Relaxed structures: Pm-3m BaSnO3(100) on P42/mnm MgSb2O6(001)

5 cells of BaSnO3(100) on 4 of MgSb2O6(001), with [02-1] along [100]; the film is strained by +0.9% and +0.9% in the plane and −0.3% along its normal. The learned potential PET-MAD placed the film on the substrate, for up to three pairs of terminations. DFT then relaxed up to 6 Å on each side of the interface, with the rest of the substrate held and the rest of the film rigid, and the same atoms of each slab alone.

The interface (25 Ba, 16 Mg, 171 O, 32 Sb and 25 Sn atoms), relaxed in r2SCAN+rVV10:
269
Lattice="9.3006 0 0 0 9.3006 0 0 0 51.2" pbc="T T F"
O 1.28 1.277 6.594
O 5.931 1.277 6.594
O 3.373 3.37 6.591
O 8.024 3.37 6.591
O 1.28 5.928 6.594
O 5.931 5.928 6.594
O 3.373 8.02 6.591
O 8.024 8.02 6.591
Sb 0 0 7.03
Sb 4.651 0 7.03
Sb 0 4.65 7.03
Sb 4.651 4.65 7.03
Mg 2.325 2.324 8.204
Mg 6.975 2.324 8.204
Mg 2.325 6.974 8.204
Mg 6.975 6.974 8.204
O 3.736 0.913 8.506
O 8.386 0.913 8.506
O 0.914 3.735 8.506
O 5.565 3.735 8.506
O 3.736 5.564 8.506
O 8.386 5.564 8.506
O 0.914 8.385 8.506
O 5.565 8.385 8.506
O 1.405 1.403 10.003
O 6.055 1.403 10.003
O 3.245 3.246 10.002
O 7.895 3.246 10.002
Sb 0.001 4.649 10.042
Sb 4.651 4.649 10.042
O 1.405 6.054 10.003
O 6.055 6.054 10.003
O 3.245 7.896 10.002
O 7.895 7.896 10.002
Sb 0.001 9.299 10.042
Sb 4.651 9.299 10.042
O 3.729 0.924 11.507
O 8.379 0.924 11.507
Sb 2.326 2.325 11.501
Sb 6.976 2.325 11.501
O 0.923 3.727 11.508
O 5.574 3.727 11.508
O 3.729 5.574 11.507
O 8.379 5.574 11.507
Sb 2.326 6.975 11.501
Sb 6.976 6.975 11.501
O 0.923 8.378 11.508
O 5.574 8.378 11.508
Mg 0 0 13.07
Mg 4.65 0 13.07
O 1.437 1.437 13.07
O 6.087 1.437 13.07
O 3.213 3.213 13.07
O 7.864 3.213 13.07
Mg 0 4.65 13.07
Mg 4.65 4.65 13.07
O 1.437 6.087 13.07
O 6.087 6.087 13.07
O 3.213 7.864 13.07
O 7.864 7.864 13.07
Sb 2.325 2.325 14.621
Sb 6.975 2.325 14.621
Sb 2.325 6.975 14.621
Sb 6.975 6.975 14.621
O 3.729 0.921 14.656
O 8.38 0.921 14.656
O 0.921 3.729 14.656
O 5.571 3.729 14.656
O 3.729 5.571 14.656
O 8.38 5.571 14.656
O 0.921 8.38 14.656
O 5.571 8.38 14.656
Sb 0 0 16.147
Sb 4.65 0 16.147
O 1.404 1.404 16.112
O 6.055 1.404 16.112
O 3.246 3.246 16.112
O 7.896 3.246 16.112
Sb 0 4.65 16.147
Sb 4.65 4.65 16.147
O 1.404 6.055 16.112
O 6.055 6.055 16.112
O 3.246 7.896 16.112
O 7.896 7.896 16.112
O 3.762 0.888 17.697
O 8.412 0.888 17.697
Mg 2.325 2.325 17.697
Mg 6.975 2.325 17.697
O 0.888 3.762 17.697
O 5.539 3.762 17.697
O 3.762 5.539 17.697
O 8.412 5.539 17.697
Mg 2.325 6.975 17.697
Mg 6.975 6.975 17.697
O 0.888 8.412 17.697
O 5.539 8.412 17.697
Sb 0 0.005 19.244
O 6.051 1.403 19.247
O 7.93 3.224 19.238
Sb 0.01 4.653 19.25
O 1.412 1.388 19.304
O 3.252 3.232 19.304
Sb 4.637 4.655 19.262
O 1.388 6.078 19.283
O 6.019 6.079 19.268
O 3.245 7.915 19.3
O 7.907 7.894 19.27
Sb 4.665 9.299 19.258
O 8.323 0.895 20.73
Sb 6.966 2.354 20.691
O 0.97 3.701 20.72
O 5.546 3.717 20.728
O 8.366 5.512 20.719
O 3.772 0.916 20.765
Sb 2.353 2.284 20.807
O 3.65 5.583 20.75
Sb 2.295 7.014 20.763
Sb 6.993 6.965 20.752
O 0.894 8.402 20.754
O 5.605 8.418 20.772
O 5.913 6.032 22.103
O 7.919 3.217 22.195
O 6.037 1.512 22.284
O 1.335 6.19 22.294
Mg 4.677 0.037 22.438
O 1.567 1.329 22.38
O 3.21 3.24 22.354
Mg 0.248 4.453 22.409
O 7.875 7.557 22.395
O 3.184 7.971 22.399
Mg 9.109 9.272 22.354
Mg 4.434 4.761 22.465
Sb 6.889 2.504 23.711
Sb 6.968 6.116 23.741
O 5.952 4.25 23.806
Sb 2.091 7.193 23.83
O 8.212 1.089 23.885
O 0.648 8.449 23.93
Sb 2.414 2.324 23.956
O 8.607 5.17 23.959
O 4.156 1.314 24.088
O 0.923 3.457 24.062
O 3.276 5.657 24.064
O 5.971 7.645 24.315
Sn 0.088 0.478 25.457
O 2.002 1.083 25.463
O 6.455 2.432 25.608
O 3.394 3.392 25.617
O 2.169 7.348 25.751
Sn 8.682 4.191 25.949
O 7.24 5.764 25.885
Sn 4.588 1.784 26.057
Sn 2.998 5.463 26.116
Sn 6.275 7.639 26.296
O 8.138 8.558 26.335
O 8.991 2.252 26.369
O 1.066 4.972 26.469
O 5.245 0.027 26.61
O 4.679 6.423 26.567
O 4.454 2.212 28.039
O 8.202 4.101 28.076
Ba 9.294 6.8 28.147
O 0.884 0.146 28.198
Ba 7.396 1.107 28.241
Ba 1.707 2.847 28.172
O 2.832 5.574 28.195
Ba 3.427 8.387 28.187
Ba 5.614 4.8 28.302
O 6.616 7.452 28.256
O 5.467 0.149 30.134
Sn 0.846 0.151 30.212
O 2.728 1.076 30.227
Sn 4.564 1.998 30.205
O 9.216 2.049 30.184
O 6.449 2.902 30.186
Sn 8.31 3.908 30.193
O 0.875 4.769 30.21
Sn 2.729 5.678 30.227
O 4.575 6.663 30.233
O 1.765 7.535 30.224
Sn 6.432 7.596 30.248
O 3.681 3.843 30.294
O 7.365 5.726 30.321
O 8.268 8.561 30.284
O 0.859 0.145 32.27
Ba 7.369 1.075 32.27
O 4.579 2.005 32.27
Ba 1.789 2.935 32.27
O 8.299 3.865 32.27
Ba 5.509 4.795 32.27
O 2.719 5.725 32.27
Ba 9.229 6.655 32.27
O 6.439 7.585 32.27
Ba 3.649 8.515 32.27
Sn 0.859 0.145 34.325
O 5.509 0.145 34.325
O 2.719 1.075 34.325
Sn 4.579 2.005 34.325
O 9.229 2.005 34.325
O 6.439 2.935 34.325
O 3.649 3.865 34.325
Sn 8.299 3.865 34.325
O 0.859 4.795 34.325
Sn 2.719 5.725 34.325
O 7.369 5.725 34.325
O 4.579 6.655 34.325
O 1.789 7.585 34.325
Sn 6.439 7.585 34.325
O 8.299 8.515 34.325
O 0.859 0.145 36.381
Ba 7.369 1.075 36.381
O 4.579 2.005 36.381
Ba 1.789 2.935 36.381
O 8.299 3.865 36.381
Ba 5.509 4.795 36.381
O 2.719 5.725 36.381
Ba 9.229 6.655 36.381
O 6.439 7.585 36.381
Ba 3.649 8.515 36.381
Sn 0.859 0.145 38.437
O 5.509 0.145 38.437
O 2.719 1.075 38.437
Sn 4.579 2.005 38.437
O 9.229 2.005 38.437
O 6.439 2.935 38.437
O 3.649 3.865 38.437
Sn 8.299 3.865 38.437
O 0.859 4.795 38.437
Sn 2.719 5.725 38.437
O 7.369 5.725 38.437
O 4.579 6.655 38.437
O 1.789 7.585 38.437
Sn 6.439 7.585 38.437
O 8.299 8.515 38.437
O 0.857 0.144 40.491
Ba 7.368 1.071 40.458
O 4.577 2.004 40.491
Ba 1.788 2.931 40.458
O 8.297 3.864 40.491
Ba 5.508 4.791 40.458
O 2.717 5.724 40.491
Ba 9.228 6.652 40.458
O 6.437 7.584 40.491
Ba 3.648 8.512 40.458
O 5.509 0.142 42.528
O 2.718 1.073 42.529
O 9.229 2.002 42.528
O 6.439 2.933 42.529
O 3.649 3.862 42.528
O 0.858 4.793 42.529
O 7.369 5.722 42.528
O 4.578 6.653 42.529
O 1.789 7.582 42.528
O 8.299 8.514 42.529
Sn 0.858 0.142 42.552
Sn 4.578 2.002 42.552
Sn 8.299 3.862 42.552
Sn 2.718 5.722 42.552
Sn 6.438 7.582 42.552
Ba 7.372 1.072 44.442
Ba 1.792 2.933 44.442
Ba 5.512 4.793 44.442
Ba 9.232 6.653 44.442
Ba 3.652 8.513 44.442
O 0.855 0.14 44.582
O 4.575 2 44.582
O 8.296 3.86 44.582
O 2.715 5.72 44.582
O 6.436 7.58 44.582

The strained slab of Pm-3m BaSnO3(100) alone (25 Ba, 75 O and 25 Sn atoms), relaxed in r2SCAN+rVV10:
125
Lattice="9.3006 0 0 0 9.3006 0 0 0 32" pbc="T T F"
Sn 0.855 0.142 6.8
O 5.505 0.142 6.794
O 2.715 1.072 6.794
Sn 4.575 2.002 6.8
O 9.225 2.002 6.794
O 6.435 2.932 6.794
O 3.645 3.862 6.794
Sn 8.295 3.862 6.8
O 0.855 4.792 6.794
Sn 2.715 5.722 6.8
O 7.365 5.722 6.794
O 4.575 6.652 6.794
O 1.784 7.582 6.794
Sn 6.435 7.582 6.8
O 8.295 8.512 6.794
O 0.854 0.142 8.811
Ba 7.365 1.072 8.766
O 4.574 2.003 8.811
Ba 1.785 2.932 8.766
O 8.294 3.863 8.811
Ba 5.505 4.793 8.766
O 2.714 5.723 8.811
Ba 9.225 6.653 8.766
O 6.434 7.583 8.811
Ba 3.645 8.513 8.766
Sn 0.855 0.143 10.864
O 5.505 0.143 10.856
O 2.715 1.073 10.856
Sn 4.575 2.003 10.864
O 9.225 2.003 10.856
O 6.435 2.933 10.856
O 3.645 3.863 10.856
Sn 8.295 3.863 10.864
O 0.854 4.793 10.856
Sn 2.715 5.723 10.864
O 7.365 5.723 10.856
O 4.575 6.653 10.856
O 1.784 7.584 10.856
Sn 6.435 7.584 10.864
O 8.295 8.514 10.856
O 0.855 0.144 12.907
Ba 7.365 1.074 12.907
O 4.575 2.004 12.907
Ba 1.785 2.934 12.907
O 8.295 3.864 12.907
Ba 5.505 4.794 12.907
O 2.715 5.724 12.907
Ba 9.225 6.654 12.907
O 6.435 7.584 12.907
Ba 3.645 8.514 12.907
Sn 0.855 0.144 14.963
O 5.505 0.144 14.963
O 2.715 1.074 14.963
Sn 4.575 2.004 14.963
O 9.225 2.004 14.963
O 6.435 2.934 14.963
O 3.645 3.864 14.963
Sn 8.295 3.864 14.963
O 0.855 4.794 14.963
Sn 2.715 5.724 14.963
O 7.365 5.724 14.963
O 4.575 6.654 14.963
O 1.785 7.584 14.963
Sn 6.435 7.584 14.963
O 8.295 8.514 14.963
O 0.855 0.144 17.018
Ba 7.365 1.074 17.018
O 4.575 2.004 17.018
Ba 1.785 2.934 17.018
O 8.295 3.864 17.018
Ba 5.505 4.794 17.018
O 2.715 5.724 17.018
Ba 9.225 6.654 17.018
O 6.435 7.584 17.018
Ba 3.645 8.514 17.018
Sn 0.855 0.144 19.074
O 5.505 0.144 19.074
O 2.715 1.074 19.074
Sn 4.575 2.004 19.074
O 9.225 2.004 19.074
O 6.435 2.934 19.074
O 3.645 3.864 19.074
Sn 8.295 3.864 19.074
O 0.855 4.794 19.074
Sn 2.715 5.724 19.074
O 7.365 5.724 19.074
O 4.575 6.654 19.074
O 1.785 7.584 19.074
Sn 6.435 7.584 19.074
O 8.295 8.514 19.074
O 0.852 0.143 21.128
Ba 7.364 1.07 21.096
O 4.573 2.003 21.128
Ba 1.784 2.93 21.096
O 8.293 3.863 21.128
Ba 5.504 4.79 21.096
O 2.712 5.723 21.128
Ba 9.224 6.651 21.096
O 6.433 7.583 21.128
Ba 3.644 8.511 21.096
Sn 0.854 0.141 23.189
O 5.505 0.141 23.165
O 2.714 1.072 23.166
Sn 4.574 2.001 23.189
O 9.225 2.001 23.165
O 6.434 2.932 23.166
O 3.645 3.861 23.165
Sn 8.294 3.861 23.189
O 0.854 4.792 23.166
Sn 2.714 5.721 23.189
O 7.365 5.721 23.165
O 4.574 6.652 23.166
O 1.784 7.581 23.165
Sn 6.434 7.581 23.189
O 8.294 8.512 23.166
Ba 7.368 1.071 25.079
Ba 1.787 2.932 25.079
Ba 5.508 4.792 25.079
Ba 9.228 6.652 25.079
Ba 3.647 8.512 25.079
O 0.851 0.139 25.219
O 4.571 1.999 25.219
O 8.291 3.859 25.219
O 2.711 5.719 25.219
O 6.431 7.579 25.219

The interface (25 Ba, 16 Mg, 171 O, 32 Sb and 25 Sn atoms), relaxed in r2SCAN+rVV10:
269
Lattice="9.3006 0 0 0 9.3006 0 0 0 51.84" pbc="T T F"
O 1.28 1.277 6.588
O 5.931 1.277 6.588
O 3.373 3.37 6.584
O 8.024 3.37 6.584
O 1.28 5.928 6.588
O 5.931 5.928 6.588
O 3.373 8.02 6.584
O 8.024 8.02 6.584
Sb 0 0 7.024
Sb 4.651 0 7.024
Sb 0 4.65 7.024
Sb 4.651 4.65 7.024
Mg 2.325 2.324 8.198
Mg 6.975 2.324 8.198
Mg 2.325 6.974 8.198
Mg 6.975 6.974 8.198
O 3.736 0.913 8.5
O 8.386 0.913 8.5
O 0.914 3.735 8.499
O 5.565 3.735 8.499
O 3.736 5.564 8.5
O 8.386 5.564 8.5
O 0.914 8.385 8.499
O 5.565 8.385 8.499
O 1.405 1.403 9.996
O 6.055 1.403 9.996
O 3.245 3.246 9.995
O 7.895 3.246 9.995
Sb 0.001 4.649 10.035
Sb 4.651 4.649 10.035
O 1.405 6.054 9.996
O 6.055 6.054 9.996
O 3.245 7.896 9.995
O 7.895 7.896 9.995
Sb 0.001 9.299 10.035
Sb 4.651 9.299 10.035
O 3.729 0.924 11.5
O 8.379 0.924 11.5
Sb 2.326 2.325 11.494
Sb 6.976 2.325 11.494
O 0.923 3.727 11.501
O 5.574 3.727 11.501
O 3.729 5.574 11.5
O 8.379 5.574 11.5
Sb 2.326 6.975 11.494
Sb 6.976 6.975 11.494
O 0.923 8.378 11.501
O 5.574 8.378 11.501
Mg 0 0 13.064
Mg 4.65 0 13.064
O 1.437 1.437 13.064
O 6.087 1.437 13.064
O 3.213 3.213 13.064
O 7.864 3.213 13.064
Mg 0 4.65 13.064
Mg 4.65 4.65 13.064
O 1.437 6.087 13.064
O 6.087 6.087 13.064
O 3.213 7.864 13.064
O 7.864 7.864 13.064
O 3.729 0.921 14.649
O 8.38 0.921 14.649
Sb 2.325 2.325 14.614
Sb 6.975 2.325 14.614
O 0.921 3.729 14.649
O 5.571 3.729 14.649
O 3.729 5.571 14.649
O 8.38 5.571 14.649
Sb 2.325 6.975 14.614
Sb 6.975 6.975 14.614
O 0.921 8.38 14.649
O 5.571 8.38 14.649
Sb 0 0 16.14
Sb 4.65 0 16.14
O 1.404 1.404 16.105
O 6.055 1.404 16.105
O 3.246 3.246 16.105
O 7.896 3.246 16.105
Sb 0 4.65 16.14
Sb 4.65 4.65 16.14
O 1.404 6.055 16.105
O 6.055 6.055 16.105
O 3.246 7.896 16.105
O 7.896 7.896 16.105
O 3.762 0.888 17.69
O 8.412 0.888 17.69
Mg 2.325 2.325 17.69
Mg 6.975 2.325 17.69
O 0.888 3.762 17.69
O 5.539 3.762 17.69
O 3.762 5.539 17.69
O 8.412 5.539 17.69
Mg 2.325 6.975 17.69
Mg 6.975 6.975 17.69
O 0.888 8.412 17.69
O 5.539 8.412 17.69
O 6.044 1.375 19.233
O 7.907 3.258 19.229
O 6.04 6.054 19.241
Sb 4.634 9.272 19.24
Sb 0.008 0.005 19.252
O 1.427 1.393 19.284
O 3.25 3.261 19.3
Sb 0.01 4.664 19.252
Sb 4.642 4.653 19.253
O 1.433 6.04 19.287
O 3.216 7.904 19.29
O 7.871 7.928 19.253
O 3.749 0.934 20.713
O 8.401 0.969 20.728
Sb 6.959 2.326 20.656
O 0.947 3.707 20.726
O 5.604 3.76 20.738
O 8.392 5.586 20.724
Sb 6.947 6.971 20.713
Sb 2.344 2.316 20.789
O 3.79 5.649 20.765
Sb 2.306 6.978 20.788
O 5.493 8.336 20.766
O 0.925 8.388 20.75
O 7.885 8.018 22.096
O 6.055 1.391 22.226
O 7.9 3.203 22.183
O 1.572 1.44 22.349
O 3.402 3.263 22.297
O 1.446 5.985 22.279
Mg 0.084 0.076 22.444
Mg 4.45 0.095 22.396
O 6.301 6.078 22.381
O 3.054 7.935 22.425
Mg 0.209 4.4 22.472
Mg 4.641 4.883 22.475
Sb 7.117 2.21 23.626
Sb 7.783 6.828 23.615
Sb 2.647 2.475 23.933
Sb 2.168 6.918 23.909
O 0.369 7.854 23.938
O 1.035 3.447 24.024
O 3.639 5.696 24.04
O 3.636 0.839 24.074
O 8.299 0.878 24.122
O 8.641 5.247 24.053
O 5.961 3.338 24.514
O 6.675 7.599 24.871
O 3.104 2.986 25.748
O 2.273 7.329 25.791
Ba 4.943 6.365 26.415
Ba 0.691 4.319 26.471
Ba 8.347 8.526 26.615
Ba 2.964 0.56 26.73
O 9.112 1.768 26.872
O 7.402 5.238 26.851
O 5.603 9.2 26.887
Ba 6.473 2.618 26.999
O 2.714 5.357 28.552
O 5.437 4.443 28.748
O 0.05 6.378 28.729
O 1.008 9.069 28.717
O 4.566 1.725 28.834
Sn 9.297 1.693 28.833
O 1.866 2.629 28.81
Sn 7.46 5.419 28.796
O 3.691 8.073 28.781
Sn 5.593 9.081 28.842
Sn 3.636 3.557 28.924
Sn 1.869 7.206 28.889
O 6.525 7.244 28.923
O 7.438 0.739 29.008
O 8.325 3.538 29.038
Ba 2.774 0.73 30.883
O 0.086 1.623 30.888
Ba 6.501 2.603 30.894
O 3.66 3.603 30.922
Ba 0.865 4.447 30.898
O 7.412 5.416 30.876
Ba 4.682 6.33 30.876
O 1.861 7.199 30.902
Ba 8.357 8.185 30.862
O 5.481 9.114 30.884
O 7.424 0.739 32.942
O 4.634 1.669 32.942
Sn 9.284 1.669 32.942
O 1.843 2.6 32.942
Sn 3.704 3.53 32.942
O 8.354 3.53 32.942
O 5.564 4.46 32.942
O 2.774 5.39 32.942
Sn 7.424 5.39 32.942
O 9.284 6.32 32.942
Sn 1.843 7.25 32.942
O 6.494 7.25 32.942
O 3.704 8.18 32.942
O 0.913 9.11 32.942
Sn 5.564 9.11 32.942
Ba 2.774 0.739 34.997
O 9.284 1.669 34.997
Ba 6.494 2.6 34.997
O 3.704 3.53 34.997
Ba 0.913 4.46 34.997
O 7.424 5.39 34.997
Ba 4.634 6.32 34.997
O 1.843 7.25 34.997
Ba 8.354 8.18 34.997
O 5.564 9.11 34.997
O 7.424 0.739 37.053
O 4.634 1.669 37.053
Sn 9.284 1.669 37.053
O 1.843 2.6 37.053
Sn 3.704 3.53 37.053
O 8.354 3.53 37.053
O 5.564 4.46 37.053
O 2.774 5.39 37.053
Sn 7.424 5.39 37.053
O 9.284 6.32 37.053
Sn 1.843 7.25 37.053
O 6.494 7.25 37.053
O 3.704 8.18 37.053
O 0.913 9.11 37.053
Sn 5.564 9.11 37.053
Ba 2.774 0.739 39.109
O 9.284 1.669 39.109
Ba 6.494 2.6 39.109
O 3.704 3.53 39.109
Ba 0.913 4.46 39.109
O 7.424 5.39 39.109
Ba 4.634 6.32 39.109
O 1.843 7.25 39.109
Ba 8.354 8.18 39.109
O 5.564 9.11 39.109
O 7.424 0.739 41.158
O 4.634 1.668 41.157
Sn 9.284 1.668 41.154
O 1.844 2.599 41.158
Sn 3.704 3.528 41.154
O 8.354 3.529 41.157
O 5.564 4.459 41.158
O 2.774 5.389 41.157
Sn 7.424 5.388 41.154
O 9.284 6.319 41.158
Sn 1.844 7.248 41.154
O 6.494 7.249 41.157
O 3.704 8.179 41.158
O 0.913 9.109 41.157
Sn 5.564 9.108 41.154
O 9.282 1.667 43.205
O 3.702 3.527 43.205
O 7.422 5.387 43.205
O 1.842 7.247 43.205
O 5.562 9.107 43.205
Ba 2.774 0.735 43.26
Ba 6.494 2.595 43.26
Ba 0.913 4.455 43.26
Ba 4.634 6.315 43.26
Ba 8.354 8.175 43.26
O 7.424 0.733 45.229
O 4.633 1.667 45.231
Sn 9.283 1.666 45.222
O 1.844 2.593 45.229
Sn 3.702 3.526 45.222
O 8.353 3.527 45.231
O 5.564 4.453 45.229
O 2.773 5.387 45.231
Sn 7.422 5.386 45.222
O 9.284 6.313 45.229
Sn 1.842 7.246 45.222
O 6.493 7.247 45.231
O 3.704 8.174 45.229
O 0.913 9.107 45.231
Sn 5.562 9.106 45.222

The strained slab of Pm-3m BaSnO3(100) alone (25 Ba, 75 O and 25 Sn atoms), relaxed in r2SCAN+rVV10:
125
Lattice="9.3006 0 0 0 9.3006 0 0 0 32" pbc="T T F"
O 9.295 1.677 6.787
O 3.716 3.539 6.787
O 7.434 5.396 6.786
O 1.856 7.26 6.787
O 5.575 9.118 6.787
Ba 2.789 0.746 6.932
Ba 6.509 2.609 6.932
Ba 0.928 4.468 6.932
Ba 4.649 6.327 6.932
Ba 8.368 8.189 6.932
O 7.437 0.748 8.844
O 4.646 1.678 8.845
Sn 9.297 1.678 8.813
O 1.856 2.608 8.843
Sn 3.717 3.538 8.813
O 8.367 3.538 8.844
O 5.577 4.468 8.845
O 2.786 5.398 8.844
Sn 7.437 5.398 8.813
O 9.297 6.328 8.843
Sn 1.857 7.258 8.813
O 6.507 7.258 8.843
O 3.717 8.188 8.845
O 0.926 9.118 8.844
Sn 5.577 9.118 8.813
Ba 2.787 0.749 10.904
O 9.297 1.679 10.881
Ba 6.507 2.609 10.904
O 3.716 3.539 10.881
Ba 0.927 4.469 10.904
O 7.437 5.399 10.881
Ba 4.647 6.329 10.904
O 1.856 7.258 10.881
Ba 8.367 8.189 10.904
O 5.577 9.119 10.881
O 7.437 0.75 12.929
O 4.647 1.68 12.929
Sn 9.297 1.68 12.929
O 1.857 2.61 12.929
Sn 3.717 3.54 12.929
O 8.367 3.54 12.929
O 5.577 4.47 12.929
O 2.787 5.4 12.929
Sn 7.437 5.4 12.929
O 9.297 6.33 12.929
Sn 1.857 7.26 12.929
O 6.507 7.26 12.929
O 3.717 8.19 12.929
O 0.927 9.12 12.929
Sn 5.577 9.12 12.929
Ba 2.787 0.75 14.984
O 9.297 1.68 14.984
Ba 6.507 2.61 14.984
O 3.717 3.54 14.984
Ba 0.927 4.47 14.984
O 7.437 5.4 14.984
Ba 4.647 6.33 14.984
O 1.857 7.26 14.984
Ba 8.367 8.19 14.984
O 5.577 9.12 14.984
O 7.437 0.75 17.04
O 4.647 1.68 17.04
Sn 9.297 1.68 17.04
O 1.857 2.61 17.04
Sn 3.717 3.54 17.04
O 8.367 3.54 17.04
O 5.577 4.47 17.04
O 2.787 5.4 17.04
Sn 7.437 5.4 17.04
O 9.297 6.33 17.04
Sn 1.857 7.26 17.04
O 6.507 7.26 17.04
O 3.717 8.19 17.04
O 0.927 9.12 17.04
Sn 5.577 9.12 17.04
Ba 2.787 0.75 19.096
O 9.297 1.68 19.096
Ba 6.507 2.61 19.096
O 3.717 3.54 19.096
Ba 0.927 4.47 19.096
O 7.437 5.4 19.096
Ba 4.647 6.33 19.096
O 1.857 7.26 19.096
Ba 8.367 8.19 19.096
O 5.577 9.12 19.096
O 7.437 0.749 21.145
O 4.647 1.679 21.144
Sn 9.298 1.678 21.141
O 1.857 2.609 21.145
Sn 3.717 3.538 21.141
O 8.367 3.539 21.144
O 5.577 4.469 21.145
O 2.787 5.399 21.144
Sn 7.438 5.398 21.141
O 9.297 6.329 21.145
Sn 1.857 7.258 21.141
O 6.507 7.259 21.144
O 3.717 8.189 21.145
O 0.927 9.119 21.144
Sn 5.577 9.118 21.141
Ba 2.787 0.745 23.247
O 9.296 1.677 23.192
Ba 6.507 2.605 23.247
O 3.715 3.537 23.192
Ba 0.927 4.465 23.247
O 7.436 5.397 23.192
Ba 4.647 6.325 23.247
O 1.855 7.257 23.192
Ba 8.367 8.185 23.247
O 5.575 9.117 23.192
O 7.438 0.743 25.216
O 4.646 1.677 25.218
Sn 9.296 1.676 25.209
O 1.857 2.603 25.216
Sn 3.716 3.536 25.209
O 8.367 3.537 25.218
O 5.577 4.463 25.216
O 2.786 5.397 25.218
Sn 7.436 5.396 25.209
O 9.298 6.324 25.216
Sn 1.855 7.256 25.209
O 6.506 7.257 25.218
O 3.717 8.184 25.216
O 0.926 9.117 25.218
Sn 5.576 9.117 25.209
